Relaxed point defects in GaAl3N4 (Pmn21)

Each is one defect in a periodic cell, named by the atoms that it adds and removes. Nearby atoms may have rearranged, and its site needn't be the most stable one. Unless it was free, the lattice is the bulk crystal's, which may come from another functional.

One interstitial Li atom (Al24Ga8LiN32, charge -1), loosely relaxed in r2SCAN:
65
Lattice="6.2476 5.4102 -5.039 6.2476 -5.4102 -5.039 -6.2476 5.4102 -5.039" pbc="T T T"
N 6.247 4.507 -13.141
Al 4.689 3.588 -12.588
Al 7.805 3.587 -12.589
N 3.155 0.857 -10.656
N 9.34 0.857 -10.656
N 6.247 1.004 -10.711
N 1.595 3.541 -10.748
N 4.636 3.602 -10.706
N 7.859 3.603 -10.707
N 1.607 9.037 -10.702
N 3.105 6.283 -10.632
Al 1.623 1.773 -10.157
Al 4.685 1.816 -10.126
Al 7.81 1.816 -10.127
Al 3.069 4.47 -10.081
Ga 6.248 4.491 -10.077
Al 1.546 7.242 -10.113
Ga 0 9.912 -10.074
Li 0 3.047 -9.013
N 4.666 1.842 -8.259
N 7.829 1.842 -8.259
N 3.105 -0.945 -8.156
N 6.247 -0.889 -8.183
N 9.39 -0.944 -8.156
N -1.503 1.839 -8.214
N 1.502 1.839 -8.214
N 3.119 4.437 -8.176
N -1.516 7.23 -8.203
N 1.515 7.229 -8.204
N 6.247 4.5 -8.107
Al 6.248 0.954 -7.747
Al 4.703 -1.811 -7.59
Al 7.791 -1.811 -7.59
Ga 3.123 0.897 -7.563
Ga 9.372 0.897 -7.563
Al 4.693 3.587 -7.556
Al 7.802 3.587 -7.557
Al -0.001 6.197 -7.639
Ga 3.099 6.287 -7.58
Al 0 0.888 -7.542
Al -1.652 3.568 -7.387
Al 1.653 3.567 -7.387
N 0.001 4.339 -7.445
N 6.248 1.286 -5.961
N 4.651 -1.871 -5.71
N 0 0.942 -5.654
N 4.641 3.627 -5.663
N 6.247 -4.462 -5.644
N 3.143 0.873 -5.593
N -1.71 3.502 -5.529
N 1.71 3.501 -5.529
Ga 0 4.475 -5.232
Al 4.624 -3.637 -5.118
Ga 6.246 -0.501 -5.121
Al 4.702 1.831 -5.073
Al 3.179 -0.94 -5.042
Al -1.584 1.751 -4.992
Al 1.584 1.751 -4.992
Al -3.147 4.494 -4.988
Al 3.146 4.494 -4.988
N 3.129 -0.974 -3.137
N -1.523 1.779 -3.118
N 1.522 1.78 -3.117
Al 0 0.887 -2.501
Ga 3.148 0.877 -2.541

One interstitial Li atom (Al60Ga20LiN80, charge +1), relaxed in r2SCAN:
161
Lattice="-12.4952 0 0 -6.2476 -5.4102 10.078 -6.2476 10.8204 5.039" pbc="T T T"
N -9.37 -0.959 1.897
N -3.126 -0.953 1.897
N -14.016 1.826 1.891
N -10.97 1.799 1.898
N -7.775 1.825 1.892
N -4.723 1.822 1.894
N -12.498 -0.9 1.971
N -6.247 -0.895 1.973
Al -12.502 0.898 2.522
Ga -9.363 0.881 2.525
Al -6.246 0.911 2.522
Ga -3.125 0.897 2.525
Al -14.047 3.604 2.513
Al -7.814 3.602 2.513
Al -4.686 3.598 2.52
Al -10.932 3.53 2.57
N -14.096 -1.824 4.419
N -10.896 -1.826 4.411
N -7.845 -1.825 4.419
N -4.648 -1.824 4.424
N -12.495 0.95 4.416
N -6.247 0.952 4.42
N -14.087 3.588 4.405
N -10.896 3.577 4.435
N -7.854 3.586 4.404
N -4.648 3.588 4.415
N -12.499 6.361 4.436
N -6.249 6.363 4.413
N -17.144 8.996 4.414
N -14.095 8.995 4.415
N -10.895 8.98 4.406
N -7.847 8.994 4.414
N -15.619 0.893 4.495
N -9.371 0.889 4.491
N -15.619 6.304 4.488
N -9.369 6.3 4.51
Al -15.618 -0.914 5.042
Ga -12.492 -0.902 5.036
Al -9.374 -0.917 5.036
Ga -6.248 -0.899 5.042
Al -14.057 1.806 5.038
Al -7.812 1.805 5.038
Al -4.684 1.808 5.039
Al -15.615 4.499 5.032
Ga -6.252 4.514 5.033
Al -17.18 7.217 5.04
Al -15.62 9.905 5.041
Ga -12.492 9.91 5.044
Al -9.374 9.898 5.041
Ga -6.247 9.919 5.043
Al -10.932 1.791 5.054
Ga -12.499 4.507 5.058
Al -9.368 4.49 5.056
Al -14.068 7.223 5.054
Al -10.933 7.218 5.058
Al -7.801 7.222 5.054
N -14.016 -3.599 6.928
N -10.971 -3.593 6.932
N -7.777 -3.599 6.929
N -4.723 -3.584 6.939
N -15.615 -0.955 6.946
N -9.378 -0.954 6.929
N -17.218 1.827 6.943
N -14.022 1.821 6.936
N -10.971 1.817 6.943
N -7.773 1.821 6.935
N -15.613 4.461 6.925
N -9.373 4.454 6.942
N -17.219 7.23 6.932
N -14.019 7.232 6.941
N -10.97 7.232 6.943
N -7.776 7.233 6.94
N -12.49 -0.894 7.002
N -6.253 -0.896 7.021
N -12.495 4.513 7.015
N -6.255 4.52 6.998
Al -14.038 -1.822 7.531
Al -7.826 -1.821 7.53
Al -17.182 3.624 7.528
Al -17.182 -1.809 7.553
Al -10.935 -1.813 7.553
Ga -15.618 0.897 7.553
Al -12.497 0.907 7.558
Ga -9.371 0.892 7.56
Al -6.25 0.913 7.553
Al -14.058 3.602 7.559
Al -10.934 3.598 7.564
Al -7.809 3.601 7.559
Al -18.745 6.324 7.556
Ga -15.62 6.31 7.559
Al -12.495 6.32 7.565
Ga -9.372 6.305 7.569
Al -17.183 9.008 7.557
Al -14.054 9.011 7.563
Al -10.934 9.013 7.567
Al -7.812 9.012 7.562
N -14.044 -1.859 9.427
N -7.892 -1.856 9.428
N -10.896 -1.834 9.45
N -17.144 3.644 9.423
N -18.744 6.367 9.449
N -15.619 -4.517 9.529
N -12.488 -4.476 9.452
N -9.377 -4.532 9.526
N -6.247 -4.457 9.454
N -17.142 -1.808 9.468
N -18.728 0.944 9.467
N -15.641 0.878 9.548
N -12.5 0.946 9.456
N -9.369 0.887 9.53
N -20.34 3.583 9.453
N -14.099 3.582 9.453
N -10.897 3.583 9.455
N -15.617 6.309 9.525
N -9.372 6.3 9.532
N -12.493 6.358 9.457
Ga -18.833 -0.952 9.989
Al -15.531 -0.967 9.997
Al -17.18 1.908 9.996
Al -17.18 -3.611 10.081
Al -14.045 -3.631 10.076
Al -10.933 -3.614 10.077
Al -7.822 -3.63 10.076
Ga -12.474 -0.902 10.079
Al -9.391 -0.916 10.077
Al -20.311 1.809 10.082
Al -14.058 1.806 10.08
Al -10.934 1.806 10.078
Ga -18.757 4.532 10.078
Al -15.608 4.515 10.075
Ga -12.494 4.509 10.083
Al -9.374 4.495 10.081
Al -20.306 7.214 10.074
Al -17.179 7.217 10.076
Al -14.055 7.214 10.074
Al -10.932 7.214 10.081
Li -17.179 -0.001 11.201
N -15.648 -0.941 11.943
N -17.222 1.786 11.941
N -9.365 -0.953 11.972
N -18.71 -0.877 12.022
N -12.5 -0.894 12.046
N -20.284 1.831 11.975
N -14.007 1.831 11.973
N -10.971 1.824 11.972
N -15.623 4.444 11.968
N -21.87 4.46 11.975
N -18.74 4.504 12.043
N -12.495 4.519 12.05
Ga -21.879 0.898 12.603
Al -18.801 0.946 12.649
Al -12.486 0.913 12.6
Al -20.312 3.612 12.6
Al -17.183 3.59 12.592
Al -14.05 3.613 12.6
Al -10.935 3.605 12.598
Ga -21.867 6.308 12.598
Al -18.739 6.312 12.596
Ga -15.625 6.298 12.598
Al -12.495 6.323 12.596
Ga -15.556 0.932 12.657
